Relaxed structures: R-3m KSmS2(10-14) on Fd-3m Si(100)

2 cells of KSmS2(10-14) on 5 of Si(100), with [1-210] along [01-3]; the film is strained by +4.4% and −1.3% in the plane and −0.3% along its normal. The learned potential PET-MAD placed the film on the substrate, for up to three pairs of terminations. DFT then relaxed up to 6 Å on each side of the interface, with the rest of the substrate held and the rest of the film rigid, and the same atoms of each slab alone.

The interface (10 H, 14 K, 28 S, 85 Si and 14 Sm atoms), relaxed in r2SCAN+rVV10:
151
Lattice="3.8403 7.6806 0 -7.6806 3.8403 0 0 0 57.6" pbc="T T F"
H -1.918 1.659 7.169
H -5.758 5.5 7.169
H -1.918 5.5 7.169
H 1.923 5.5 7.169
H -1.918 9.34 7.169
H -5.766 3.691 8.319
H -1.926 3.691 8.319
H -5.766 7.531 8.319
H -1.926 7.531 8.319
H 1.915 7.531 8.319
Si -1.92 2.223 8.543
Si -5.761 6.063 8.543
Si -1.92 6.063 8.543
Si 1.92 6.063 8.543
Si -1.92 9.904 8.543
Si -0.001 1.895 9.834
Si -3.842 5.736 9.834
Si -0.001 5.736 9.834
Si -3.842 9.576 9.834
Si -0.001 9.576 9.834
Si -3.84 3.818 11.191
Si 0 3.818 11.191
Si -3.84 7.658 11.191
Si 0 7.658 11.191
Si -3.84 11.498 11.191
Si -5.761 3.842 12.547
Si -1.921 3.842 12.547
Si 1.92 3.842 12.547
Si -1.921 7.683 12.547
Si 1.92 7.683 12.547
Si -1.92 1.92 13.901
Si -5.76 5.76 13.901
Si -1.92 5.76 13.901
Si 1.92 5.76 13.901
Si -1.92 9.601 13.901
Si -3.84 1.92 15.259
Si 0 1.92 15.259
Si -3.84 5.76 15.259
Si 0 5.76 15.259
Si -3.84 9.601 15.259
Si 0 0 16.617
Si -3.84 3.84 16.617
Si 0 3.84 16.617
Si -3.84 7.681 16.617
Si 0 7.681 16.617
Si -5.76 3.84 17.975
Si -1.92 3.84 17.975
Si 1.92 3.84 17.975
Si -1.92 7.681 17.975
Si 1.92 7.681 17.975
Si -1.92 1.92 19.332
Si -5.76 5.76 19.332
Si -1.92 5.76 19.332
Si 1.92 5.76 19.332
Si -1.92 9.601 19.332
Si -3.84 1.92 20.69
Si 0 1.92 20.69
Si -3.84 5.76 20.69
Si 0 5.76 20.69
Si -3.84 9.601 20.69
Si 0 0 22.048
Si -3.84 3.84 22.048
Si 0 3.84 22.048
Si -3.84 7.681 22.048
Si 0 7.681 22.048
Si -5.76 3.84 23.406
Si -1.92 3.84 23.406
Si 1.92 3.84 23.406
Si -1.92 7.681 23.406
Si 1.92 7.681 23.406
Si -1.92 1.92 24.763
Si -5.76 5.76 24.763
Si -1.92 5.76 24.763
Si 1.92 5.76 24.763
Si -1.92 9.601 24.763
Si 0.014 5.661 26.119
Si -3.857 5.835 26.109
Si -0.004 9.584 26.069
Si -3.848 9.678 26.137
Si 0.016 1.899 26.173
Si -3.864 3.855 27.34
Si 0.012 7.622 27.351
Si -3.88 7.784 27.489
Si 0.045 3.785 27.607
Si -7.656 3.86 27.619
Si -2.026 3.783 28.733
Si -1.886 7.645 28.68
Si -5.622 3.851 28.916
Si 1.834 7.628 28.867
Si -5.666 7.699 29.075
Si -2.593 1.9 30.038
Si -2.301 5.75 29.96
Si -1.214 9.493 29.989
Si 1.001 5.793 30.062
Si -4.687 5.702 30.175
K 0.13 0.791 31.927
S -2.033 9.252 32.05
S -4.603 5.346 32.374
Sm -1.123 6.432 32.551
Sm -3.308 2.735 32.725
K -5.254 8.394 32.728
S -0.728 3.748 32.932
S 1.27 7.623 32.968
S -1.534 6.584 35.351
S -3.442 2.732 35.482
K -4.679 5.725 35.593
K -2.716 9.622 35.572
Sm -0.776 3.809 35.67
Sm 1.139 7.66 35.686
S -0.078 1.053 35.842
S 1.867 4.887 35.839
S -0.79 3.779 38.455
S 1.13 7.62 38.455
Sm -0.042 1.052 38.628
K -3.882 2.971 38.628
Sm 1.878 4.893 38.628
K -1.962 6.811 38.628
S -5.055 6.003 38.8
S -3.135 9.844 38.8
S -0.032 1 41.43
S 1.888 4.84 41.43
K -1.204 4.032 41.603
Sm -5.044 5.953 41.603
K 0.716 7.872 41.603
Sm -3.124 9.794 41.603
S -4.296 3.224 41.776
S -2.376 7.064 41.776
S -5.034 5.901 44.406
S -3.114 9.742 44.406
K -0.446 1.253 44.578
Sm -4.285 3.174 44.578
K 1.475 5.093 44.578
Sm -2.365 7.014 44.578
S -1.618 4.285 44.751
S 0.302 8.125 44.751
S -4.267 3.178 47.309
S -2.346 7.019 47.309
Sm -1.683 4.291 47.495
K -5.475 6.18 47.501
Sm 0.237 8.131 47.495
K -3.555 10.021 47.501
S -0.97 1.533 47.586
S 0.95 5.374 47.586
Sm -0.851 1.475 50.198
S -1.584 4.237 50.216
Sm 1.07 5.315 50.198
S 0.336 8.077 50.216
K -4.773 3.433 50.537
K -2.852 7.273 50.537
S -6.077 6.485 50.564
S -4.157 10.325 50.564

The strained slab of R-3m KSmS2(10-14) alone (14 K, 28 S and 14 Sm atoms), relaxed in r2SCAN+rVV10:
56
Lattice="3.8403 7.6806 0 -7.6806 3.8403 0 0 0 32" pbc="T T F"
K 0.311 0.865 6.957
K 2.232 4.705 6.955
S -4.203 5.522 6.955
S -2.283 9.362 6.955
Sm -3.613 2.827 7.285
S -0.93 3.885 7.253
Sm -1.693 6.667 7.285
S 0.99 7.725 7.253
S -3.491 2.766 9.953
Sm -0.817 3.829 10.034
S -1.571 6.606 9.954
Sm 1.103 7.669 10.034
K -4.71 5.78 10.061
K -2.79 9.62 10.062
S -0.126 1.085 10.211
S 1.794 4.925 10.211
S -0.874 3.83 12.852
S 1.046 7.67 12.852
Sm -0.126 1.102 13.025
K -3.966 3.021 13.024
Sm 1.795 4.943 13.025
K -2.046 6.862 13.024
S -5.139 6.053 13.197
S -3.218 9.894 13.197
S -0.116 1.05 15.827
S 1.805 4.891 15.827
K -1.288 4.082 16
Sm -5.128 6.004 16
K 0.632 7.923 16
Sm -3.208 9.844 16
S -4.38 3.274 16.172
S -2.46 7.114 16.172
S -5.118 5.952 18.802
S -3.198 9.792 18.802
K -0.529 1.303 18.975
Sm -4.369 3.224 18.975
K 1.391 5.143 18.975
Sm -2.449 7.065 18.975
S -1.702 4.335 19.147
S 0.218 8.175 19.147
S -4.351 3.229 21.706
S -2.43 7.069 21.706
Sm -1.767 4.341 21.892
K -5.559 6.23 21.898
Sm 0.154 8.181 21.892
K -3.639 10.071 21.898
S -1.054 1.584 21.982
S 0.866 5.424 21.982
Sm -0.934 1.525 24.594
S -1.668 4.287 24.612
Sm 0.986 5.365 24.594
S 0.253 8.127 24.612
K -4.856 3.483 24.934
K -2.936 7.323 24.934
S -6.161 6.535 24.96
S -4.241 10.376 24.96
